Relaxed structures from a DFT study of Sc on W's site at the 1/2⟨111⟩ edge dislocation in W (Im-3m)

They can include metastable forms and reference structures, such as a clean host or a free molecule. Learned potentials proposed many of the starting structures, and made any amorphous part.

The defect in the dipole's cell (ScW608), relaxed in PBEsol with the first 428 atoms held:
609
Lattice="39.8148 0 0 0.4843 31.2347 -2.5757 0 0 7.7272" pbc="T T T"
W 0.711 15.689 -1.291
W 3.355 15.82 -1.294
W 16.659 15.759 -1.286
W 6.01 15.929 -1.294
W 14.012 15.882 -1.284
W 8.679 15.984 -1.291
W 11.351 15.967 -1.287
W 0.592 20.234 -1.29
W 3.272 20.339 -1.292
W 16.762 20.297 -1.286
W 5.967 20.417 -1.292
W 11.377 20.444 -1.288
W 14.076 20.389 -1.286
W 8.672 20.455 -1.29
W 0.388 24.712 -1.285
W 3.152 24.807 -1.289
W 16.925 24.777 -1.291
W 5.909 24.88 -1.291
W 8.663 24.918 -1.29
W 11.415 24.911 -1.289
W 14.168 24.861 -1.289
W 22.781 28.905 -1.29
W 19.92 29.047 -1.291
W 37.164 28.962 -1.287
W 40.011 29.091 -1.287
W 3.028 29.21 -1.289
W 17.08 29.177 -1.29
W 5.849 29.31 -1.29
W 14.257 29.289 -1.29
W 8.653 29.368 -1.291
W 11.45 29.361 -1.29
W 5.374 9.097 -0.057
W 7.901 9.272 -0.063
W 0.574 0.068 -0.001
W 17.627 0.074 -0.002
W 3.426 0.197 -0.001
W 14.772 0.211 -0.003
W 6.273 0.311 -0.003
W 11.928 0.324 0
W 9.102 0.365 -0.002
W 26.237 4.12 -0.001
W 29.012 4.095 0
W 31.789 4.123 0.001
W 23.455 4.192 0
W 34.573 4.195 0
W 20.657 4.295 0.002
W 37.372 4.295 -0.003
W 0.37 4.408 -0.006
W 17.84 4.415 0.005
W 3.21 4.536 -0.01
W 14.991 4.553 0.006
W 6.105 4.687 -0.01
W 12.079 4.715 -0.001
W 9.093 4.819 0
W 23.569 8.638 -0.002
W 26.292 8.576 -0.002
W 29.019 8.553 -0.001
W 31.748 8.574 0.001
W 34.474 8.634 0.002
W 20.855 8.729 0.001
W 37.193 8.722 -0.002
W 18.154 8.838 0.008
W 39.901 8.827 -0.008
W 2.76 8.949 -0.023
W 15.489 8.968 0.026
W 10.375 9.293 0.041
W 18.364 13.384 -0.001
W 39.701 13.363 0
W 2.523 13.502 -0.004
W 15.731 13.528 0.002
W 5.157 13.643 -0.005
W 7.801 13.742 -0.004
W 13.098 13.666 0.002
W 10.452 13.753 0
W 2.43 18.047 -0.005
W 5.097 18.148 -0.005
W 15.82 18.071 0.002
W 7.779 18.21 -0.003
W 10.468 18.217 0
W 13.151 18.166 0.002
W 2.308 22.552 -0.002
W 5.031 22.632 -0.004
W 15.933 22.578 -0.001
W 7.758 22.681 -0.003
W 10.486 22.687 -0.001
W 13.212 22.651 0
W 18.875 26.91 -0.005
W 39.164 26.873 0.003
W 2.158 26.983 0
W 16.072 27.02 -0.002
W 4.952 27.076 -0.002
W 7.733 27.134 -0.003
W 10.508 27.145 -0.002
W 13.285 27.104 -0.001
W 27.611 30.897 -0.001
W 30.434 30.887 0.001
W 24.773 30.992 0
W 33.269 30.965 0
W 21.919 31.124 0
W 36.119 31.087 -0.002
W 38.972 31.217 -0.001
W 12.895 9.13 0.063
W 7.845 6.914 1.249
W 25.276 1.925 1.288
W 28.078 1.872 1.288
W 30.875 1.887 1.288
W 22.458 2.027 1.288
W 33.685 1.962 1.288
W 36.509 2.071 1.286
W 19.623 2.152 1.289
W 39.346 2.193 1.285
W 2.385 2.325 1.284
W 16.77 2.29 1.288
W 13.895 2.44 1.286
W 5.261 2.468 1.286
W 8.141 2.579 1.282
W 11.014 2.568 1.288
W 28.098 6.325 1.287
W 30.85 6.332 1.288
W 22.591 6.436 1.289
W 25.346 6.362 1.287
W 33.605 6.383 1.288
W 19.829 6.534 1.292
W 36.365 6.465 1.286
W 17.058 6.646 1.3
W 39.13 6.564 1.281
W 2.091 6.674 1.271
W 4.908 6.789 1.259
W 14.248 6.765 1.31
W 11.331 6.902 1.325
W 36.219 10.936 1.29
W 20.054 11.022 1.287
W 38.894 11.047 1.287
W 17.401 11.149 1.293
W 1.731 11.175 1.279
W 4.355 11.326 1.27
W 14.775 11.3 1.302
W 6.958 11.479 1.267
W 9.565 11.543 1.288
W 12.173 11.461 1.306
W 1.592 15.734 1.284
W 17.539 15.714 1.289
W 14.896 15.844 1.292
W 4.239 15.86 1.281
W 12.24 15.945 1.29
W 6.899 15.955 1.283
W 9.57 15.986 1.287
W 1.483 20.271 1.284
W 17.653 20.261 1.288
W 4.169 20.369 1.283
W 6.868 20.435 1.285
W 12.278 20.431 1.289
W 14.973 20.361 1.29
W 9.574 20.457 1.287
W 1.309 24.746 1.289
W 17.845 24.745 1.283
W 4.072 24.835 1.286
W 15.086 24.836 1.286
W 6.828 24.898 1.285
W 9.58 24.921 1.286
W 12.332 24.899 1.287
W 35.253 28.87 1.289
W 20.871 29.001 1.285
W 38.115 29.006 1.289
W 1.141 29.131 1.288
W 18.025 29.135 1.285
W 3.97 29.246 1.286
W 6.786 29.336 1.285
W 12.383 29.343 1.285
W 15.196 29.255 1.286
W 9.586 29.374 1.285
W 3.644 8.994 2.544
W 6.228 9.16 2.504
W 8.746 9.3 2.54
W 18.579 0.028 2.575
W 1.525 0.112 2.575
W 4.377 0.238 2.574
W 15.724 0.166 2.573
W 7.218 0.338 2.571
W 12.874 0.291 2.574
W 10.042 0.362 2.574
W 27.163 4.106 2.575
W 29.937 4.099 2.576
W 32.716 4.143 2.576
W 24.384 4.164 2.575
W 35.505 4.226 2.575
W 21.591 4.258 2.577
W 38.308 4.331 2.572
W 1.313 4.449 2.568
W 18.781 4.373 2.579
W 15.946 4.505 2.583
W 4.167 4.583 2.566
W 7.089 4.737 2.574
W 13.058 4.661 2.581
W 10.076 4.81 2.566
W 24.476 8.614 2.573
W 27.2 8.563 2.574
W 29.928 8.555 2.576
W 32.656 8.59 2.577
W 21.758 8.696 2.575
W 35.381 8.661 2.577
W 19.052 8.8 2.581
W 38.098 8.755 2.572
W 0.982 8.865 2.564
W 16.375 8.921 2.593
W 13.754 9.07 2.625
W 11.222 9.255 2.642
W 19.244 13.339 2.574
W 37.936 13.276 2.577
W 0.766 13.408 2.574
W 16.608 13.479 2.577
W 3.401 13.55 2.571
W 13.976 13.623 2.578
W 6.037 13.683 2.571
W 11.336 13.732 2.577
W 8.685 13.758 2.573
W 0.66 17.966 2.572
W 16.705 18.033 2.577
W 3.317 18.084 2.57
W 14.043 18.138 2.578
W 5.99 18.174 2.571
W 8.675 18.219 2.573
W 11.364 18.205 2.576
W 0.498 22.487 2.577
W 16.838 22.548 2.574
W 3.215 22.581 2.572
W 14.12 22.63 2.576
W 5.939 22.653 2.572
W 8.667 22.688 2.573
W 11.395 22.68 2.575
W 19.814 26.871 2.57
W 40.102 26.911 2.577
W 3.09 27.016 2.574
W 17.005 26.986 2.572
W 5.88 27.1 2.573
W 8.658 27.144 2.573
W 11.433 27.137 2.574
W 14.212 27.08 2.574
W 28.553 30.881 2.576
W 31.377 30.904 2.578
W 25.72 30.953 2.575
W 34.218 31.004 2.575
W 22.871 31.078 2.576
W 37.07 31.13 2.574
W 20.015 31.216 2.575
W 3.022 6.712 3.841
W 5.87 6.835 3.829
W 5.223 11.382 3.842
W 7.826 11.514 3.846
W 26.212 1.9 3.864
W 29.01 1.869 3.864
W 31.81 1.906 3.864
W 23.399 1.989 3.863
W 34.625 1.996 3.863
W 20.57 2.109 3.864
W 37.454 2.111 3.861
W 0.48 2.236 3.86
W 17.724 2.243 3.864
W 3.342 2.372 3.86
W 14.856 2.39 3.862
W 6.223 2.512 3.862
W 11.973 2.532 3.86
W 9.099 2.584 3.859
W 26.263 6.345 3.862
W 29.015 6.322 3.863
W 31.768 6.345 3.864
W 23.51 6.408 3.863
W 34.524 6.407 3.863
W 20.75 6.499 3.866
W 37.286 6.497 3.86
W 0.238 6.599 3.854
W 17.984 6.607 3.872
W 15.193 6.724 3.884
W 8.96 6.919 3.85
W 12.319 6.864 3.899
W 20.943 10.983 3.861
W 37.113 10.971 3.865
W 18.283 11.105 3.866
W 39.78 11.088 3.86
W 2.609 11.222 3.852
W 15.648 11.246 3.874
W 13.041 11.413 3.883
W 10.437 11.53 3.874
W 39.646 15.643 3.862
W 18.419 15.668 3.863
W 2.473 15.778 3.858
W 15.778 15.802 3.867
W 5.124 15.897 3.857
W 13.127 15.916 3.867
W 7.788 15.974 3.86
W 10.46 15.981 3.864
W 2.377 20.306 3.859
W 15.868 20.331 3.865
W 5.068 20.395 3.859
W 7.77 20.447 3.861
W 13.178 20.412 3.865
W 10.476 20.453 3.863
W 18.767 24.71 3.857
W 39.28 24.678 3.868
W 2.231 24.778 3.863
W 16.005 24.808 3.861
W 4.99 24.859 3.861
W 7.746 24.911 3.861
W 10.498 24.919 3.862
W 13.25 24.882 3.862
W 36.209 28.917 3.865
W 21.824 28.954 3.861
W 39.063 29.049 3.864
W 18.971 29.092 3.86
W 2.086 29.171 3.863
W 16.137 29.217 3.861
W 4.91 29.28 3.861
W 13.319 29.319 3.861
W 7.72 29.356 3.861
W 10.518 29.371 3.861
W 16.676 0.12 5.149
W 5.325 0.277 5.149
W 13.822 0.253 5.149
W 8.161 0.356 5.148
W 36.438 4.259 5.149
W 39.246 4.369 5.146
W 2.259 4.491 5.142
W 5.133 4.634 5.141
W 11.078 4.768 5.137
W 25.384 8.593 5.149
W 39.001 8.79 5.146
W 1.873 8.905 5.135
W 4.513 9.043 5.108
W 7.064 9.223 5.073
W 20.125 13.295 5.148
W 1.645 13.455 5.149
W 4.278 13.598 5.146
W 6.918 13.717 5.147
W 1.544 18.008 5.147
W 4.206 18.118 5.146
W 6.884 18.195 5.147
W 17.742 22.515 5.148
W 4.122 22.608 5.147
W 6.848 22.669 5.148
W 20.755 26.829 5.144
W 17.939 26.949 5.147
W 6.806 27.119 5.148
W 9.583 27.148 5.149
W 15.141 27.052 5.149
W 39.438 0.025 5.15
W 2.475 0.155 5.151
W 10.984 0.347 5.151
W 25.311 4.14 5.151
W 28.088 4.098 5.151
W 30.863 4.108 5.152
W 22.524 4.224 5.152
W 33.644 4.167 5.151
W 19.72 4.334 5.154
W 16.896 4.459 5.158
W 14.028 4.606 5.156
W 8.095 4.783 5.159
W 28.11 8.556 5.15
W 30.838 8.562 5.152
W 33.565 8.611 5.153
W 22.663 8.666 5.15
W 36.287 8.69 5.151
W 19.952 8.763 5.154
W 17.263 8.878 5.163
W 14.616 9.017 5.187
W 12.057 9.2 5.225
W 9.556 9.3 5.156
W 38.819 13.319 5.152
W 17.486 13.431 5.151
W 14.854 13.577 5.154
W 12.218 13.703 5.154
W 9.568 13.762 5.15
W 17.589 17.992 5.153
W 14.932 18.106 5.154
W 9.572 18.221 5.15
W 12.259 18.189 5.153
W 1.403 22.52 5.151
W 15.027 22.606 5.151
W 9.577 22.69 5.15
W 12.304 22.668 5.151
W 38.225 26.834 5.155
W 1.223 26.947 5.152
W 4.022 27.047 5.15
W 12.358 27.123 5.15
W 26.667 30.92 5.15
W 29.493 30.878 5.151
W 32.322 30.931 5.152
W 23.822 31.034 5.152
W 35.168 31.045 5.15
W 20.968 31.17 5.151
W 38.021 31.173 5.15
W 27.145 1.883 6.44
W 29.943 1.875 6.44
W 32.746 1.932 6.439
W 24.338 1.955 6.439
W 35.567 2.032 6.438
W 21.515 2.067 6.44
W 18.675 2.197 6.44
W 38.399 2.151 6.436
W 1.431 2.28 6.436
W 15.814 2.339 6.439
W 4.301 2.42 6.437
W 12.933 2.49 6.436
W 7.182 2.55 6.436
W 10.057 2.582 6.439
W 27.181 6.332 6.438
W 29.933 6.325 6.439
W 24.428 6.383 6.439
W 32.686 6.362 6.44
W 35.444 6.435 6.438
W 21.671 6.467 6.441
W 38.208 6.53 6.435
W 1.163 6.636 6.426
W 18.907 6.569 6.446
W 3.961 6.749 6.413
W 6.849 6.882 6.393
W 21.835 10.947 6.436
W 38.005 11.008 6.439
W 0.849 11.131 6.433
W 19.167 11.063 6.44
W 16.523 11.196 6.447
W 3.483 11.273 6.424
W 6.089 11.435 6.417
W 8.694 11.537 6.429
W 16.128 6.685 6.456
W 13.293 6.811 6.466
W 10.273 6.922 6.451
W 13.906 11.357 6.457
W 11.304 11.501 6.455
W 19.298 15.622 -1.289
W 27.3 19.744 -1.301
W 29.914 19.706 -1.261
W 32.509 19.808 -1.272
W 24.691 19.887 -1.298
W 22.075 20.047 -1.3
W 35.112 19.969 -1.278
W 37.747 20.111 -1.283
W 19.428 20.181 -1.289
W 28.31 24.33 -1.3
W 25.3 24.433 -1.321
W 34.637 24.495 -1.262
W 22.467 24.558 -1.307
W 37.433 24.605 -1.277
W 19.688 24.674 -1.296
W 28.537 28.663 -1.289
W 31.414 28.695 -1.287
W 25.661 28.755 -1.286
W 34.296 28.822 -1.287
W 31.75 24.362 -1.24
W 26.536 22.052 -0.076
W 29.024 13.024 -0.001
W 31.714 13.044 0.002
W 23.663 13.136 -0.005
W 26.336 13.051 -0.004
W 34.391 13.123 0.003
W 37.053 13.234 0.002
W 21.006 13.252 -0.003
W 26.373 17.533 0
W 29.028 17.474 -0.001
W 31.685 17.519 -0.002
W 34.319 17.643 0.001
W 23.742 17.666 -0.003
W 21.111 17.813 -0.001
W 36.952 17.787 0
W 18.472 17.949 0.001
W 39.592 17.923 -0.003
W 29.039 21.956 -0.009
W 23.979 22.227 -0.037
W 34.083 22.199 0.041
W 36.723 22.335 0.014
W 21.333 22.365 -0.014
W 18.645 22.48 -0.005
W 39.41 22.451 0.004
W 27.517 26.482 0.014
W 30.502 26.466 -0.012
W 24.565 26.639 -0.007
W 33.465 26.609 0.009
W 21.699 26.785 -0.009
W 36.338 26.751 0.008
W 31.534 22.027 0.076
W 26.274 24.382 1.246
W 25.418 10.831 1.284
W 28.12 10.788 1.287
W 30.826 10.796 1.288
W 33.529 10.845 1.291
W 22.728 10.912 1.284
W 25.469 15.325 1.279
W 28.131 15.255 1.281
W 30.806 15.271 1.293
W 33.472 15.345 1.293
W 22.817 15.44 1.282
W 36.123 15.464 1.291
W 20.178 15.576 1.286
W 38.766 15.598 1.287
W 28.147 19.714 1.256
W 30.762 19.73 1.297
W 25.553 19.83 1.27
W 33.372 19.861 1.297
W 22.949 19.997 1.278
W 35.986 20.019 1.3
W 20.314 20.138 1.283
W 38.632 20.153 1.288
W 29.655 24.333 1.298
W 32.727 24.409 1.325
W 23.401 24.521 1.264
W 35.574 24.53 1.309
W 20.612 24.636 1.277
W 38.357 24.642 1.296
W 26.621 28.714 1.289
W 29.497 28.66 1.291
W 32.374 28.731 1.287
W 23.738 28.854 1.287
W 27.374 21.985 2.509
W 24.84 22.179 2.523
W 27.231 13.036 2.572
W 29.921 13.023 2.576
W 24.552 13.103 2.572
W 32.606 13.069 2.577
W 21.89 13.211 2.572
W 35.28 13.157 2.578
W 27.263 17.513 2.575
W 29.917 17.459 2.562
W 24.618 17.613 2.57
W 32.559 17.559 2.574
W 35.194 17.692 2.578
W 21.99 17.766 2.575
W 37.83 17.833 2.575
W 19.352 17.904 2.576
W 29.846 21.984 2.598
W 32.363 22.082 2.644
W 34.95 22.246 2.606
W 22.222 22.32 2.558
W 19.544 22.444 2.569
W 37.614 22.376 2.585
W 28.52 26.438 2.583
W 31.509 26.509 2.579
W 25.534 26.585 2.567
W 22.648 26.739 2.567
W 34.43 26.66 2.585
W 37.283 26.793 2.582
W 26.399 19.784 3.847
W 23.83 19.942 3.849
W 27.258 24.351 3.814
W 24.347 24.479 3.838
W 21.537 24.597 3.849
W 26.317 10.812 3.861
W 29.022 10.785 3.862
W 31.728 10.807 3.864
W 23.623 10.883 3.859
W 34.426 10.874 3.866
W 29.026 15.249 3.862
W 26.353 15.292 3.855
W 31.701 15.281 3.87
W 23.701 15.399 3.857
W 34.357 15.382 3.868
W 21.057 15.531 3.861
W 37.005 15.509 3.865
Sc 29.03 19.705 3.861
W 31.663 19.765 3.878
W 34.233 19.914 3.878
W 21.192 20.094 3.857
W 36.868 20.066 3.869
W 18.544 20.221 3.863
W 39.516 20.194 3.863
W 30.758 24.34 3.912
W 33.687 24.453 3.892
W 36.506 24.567 3.879
W 27.58 28.677 3.861
W 30.455 28.665 3.868
W 24.699 28.804 3.863
W 33.335 28.775 3.864
W 28.128 13.026 5.15
W 25.446 13.078 5.148
W 22.776 13.172 5.148
W 30.794 17.502 5.149
W 22.867 17.716 5.147
W 28.224 21.989 5.117
W 25.705 22.113 5.087
W 23.109 22.274 5.124
W 20.442 22.405 5.142
W 26.515 26.531 5.149
W 23.603 26.691 5.143
W 30.818 13.03 5.153
W 33.501 13.092 5.153
W 36.167 13.195 5.154
W 28.139 17.464 5.163
W 25.499 17.576 5.15
W 33.442 17.592 5.155
W 36.072 17.741 5.151
W 20.232 17.859 5.152
W 38.712 17.878 5.15
W 30.694 21.966 5.211
W 33.224 22.151 5.208
W 35.835 22.291 5.171
W 38.511 22.415 5.158
W 29.503 26.428 5.15
W 32.493 26.559 5.162
W 35.386 26.706 5.16
W 27.219 10.799 6.437
W 29.924 10.787 6.439
W 32.629 10.825 6.442
W 24.519 10.853 6.435
W 35.324 10.903 6.442
W 27.248 15.278 6.432
W 29.922 15.251 6.444
W 32.586 15.311 6.446
W 24.584 15.361 6.432
W 35.242 15.42 6.444
W 21.937 15.485 6.435
W 37.885 15.553 6.44
